Relaxed crystal structures

ZrMo2O8 (P-31c), relaxed in r2SCAN+D4:
{"group": "P-31c", "cell": {"a": 10.155, "c": 11.663}, "sites": [["Zr", "2b", 0, 0, 0], ["Zr", "4f", "1/3", "2/3", 0.025], ["Mo", "12i", 0.0143, 0.3416, 0.6506], ["O", "12i", 0.0026, 0.1691, 0.1024], ["O", "12i", 0.0442, 0.3601, 0.7948], ["O", "12i", 0.1631, 0.4961, 0.1242], ["O", "12i", 0.1626, 0.5, 0.5758]]}

MoAs2O7 (P21/c), relaxed in r2SCAN+D4:
{"group": "P2_1/c", "cell": {"a": 7.706, "b": 4.555, "c": 16.809, "beta": 107.29}, "sites": [["Mo", "4e", 0.0659, -0.0001, 0.4015], ["As", "4e", 0.2335, 0.5407, 0.5584], ["As", "4e", 0.3987, 0.5494, 0.2863], ["O", "4e", 0.015, 0.218, 0.6822], ["O", "4e", 0.0997, 0.242, 0.5252], ["O", "4e", 0.1568, 0.7472, 0.6248], ["O", "4e", 0.2168, 0.2239, 0.3772], ["O", "4e", 0.2507, 0.7451, 0.4773], ["O", "4e", 0.443, 0.1794, 0.2666], ["O", "4e", 0.4437, 0.0864, 0.1068]]}

Sb8Te9 (R-3m), relaxed in r2SCAN+D4:
{"group": "R-3m", "cell": {"a": 4.295, "c": 104.671}, "sites": [["Sb", "6c", 0, 0, 0.1178], ["Sb", "6c", 0, 0, 0.174], ["Sb", "6c", 0, 0, 0.3522], ["Sb", "6c", 0, 0, 0.4134], ["Te", "3a", 0, 0, 0], ["Te", "6c", 0, 0, 0.064], ["Te", "6c", 0, 0, 0.2344], ["Te", "6c", 0, 0, 0.2983], ["Te", "6c", 0, 0, 0.4673]]}

Bi10Te3 (R-3m), relaxed in r2SCAN+D4:
{"group": "R-3m", "cell": {"a": 4.481, "c": 80.083}, "sites": [["Bi", "6c", 0, 0, 0.0784], ["Bi", "6c", 0, 0, 0.1509], ["Bi", "6c", 0, 0, 0.2346], ["Bi", "6c", 0, 0, 0.3085], ["Bi", "6c", 0, 0, 0.4639], ["Te", "3a", 0, 0, 0], ["Te", "6c", 0, 0, 0.3791]]}

Bi (R-3m), relaxed in r2SCAN+D4:
{"group": "R-3m", "cell": {"a": 4.521, "c": 12.18}, "sites": [["Bi", "6c", 0, 0, 0.2328]]}

Sb8Te9 (R-3m), relaxed in rev-vdW-DF2:
{"group": "R-3m", "cell": {"a": 4.329, "c": 102.251}, "sites": [["Sb", "6c", 0, 0, 0.118], ["Sb", "6c", 0, 0, 0.1743], ["Sb", "6c", 0, 0, 0.3527], ["Sb", "6c", 0, 0, 0.4127], ["Te", "3a", 0, 0, 0], ["Te", "6c", 0, 0, 0.0627], ["Te", "6c", 0, 0, 0.2346], ["Te", "6c", 0, 0, 0.2972], ["Te", "6c", 0, 0, 0.4682]]}
